Relaxed surfaces of SrFeO3 (Pm-3m)

Miller indices refer to the conventional cell with roughly a = 3.8 Å. A slab's termination, or an adsorbate's site, needn't be the most stable one. Unless it was free, the lattice is the bulk crystal's, which may come from another functional.

A (100) slab with Cl added as an adsorbate (ClFe4O12Sr4, net moment 15.7 μB), relaxed in r2SCAN with the first 10 atoms held:
21
Lattice="3.8291 3.8291 0 -3.8291 3.8291 0 0 0 21.1437" pbc="T T F"
O 0 1.915 6.42
O -1.915 3.829 6.42
O 1.915 3.829 6.42
O 0 5.744 6.42
Fe -1.915 1.915 6.464
Fe 1.915 1.915 6.464
Sr 0 0 8.365
O -1.915 1.915 8.365
O 1.915 1.915 8.365
Sr 0 3.829 8.365
O 0.001 5.744 10.151
O 0.001 1.914 10.332
O -1.913 3.829 10.263
O 1.915 3.829 10.263
Fe -1.883 5.744 10.308
Fe 1.883 5.744 10.308
O -1.776 5.744 12.058
O 1.778 5.743 12.059
Sr 0.001 0.066 12.192
Sr 0.001 3.762 12.193
Cl 0.008 1.913 14.379

A (100) slab with Cl added as an adsorbate (ClFe4O12Sr4, net moment 15.7 μB), relaxed in r2SCAN with the first 10 atoms held:
21
Lattice="3.8291 3.8291 0 -3.8291 3.8291 0 0 0 21.1437" pbc="T T F"
O 0 1.915 6.42
O -1.915 3.829 6.42
O 1.915 3.829 6.42
O 0 5.744 6.42
Fe -1.915 1.915 6.464
Fe 1.915 1.915 6.464
Sr 0 0 8.365
O -1.915 1.915 8.365
O 1.915 1.915 8.365
Sr 0 3.829 8.365
O 1.921 3.818 10.218
O -0.011 5.75 10.218
O 0.009 1.911 10.307
Fe 1.931 1.931 10.319
O -1.918 3.838 10.307
Fe 1.901 5.73 10.293
O 1.83 5.659 12.032
O 1.963 1.963 12.106
Sr -0.001 3.828 12.14
Sr 0.065 0.065 12.238
Cl -1.117 2.712 14.458
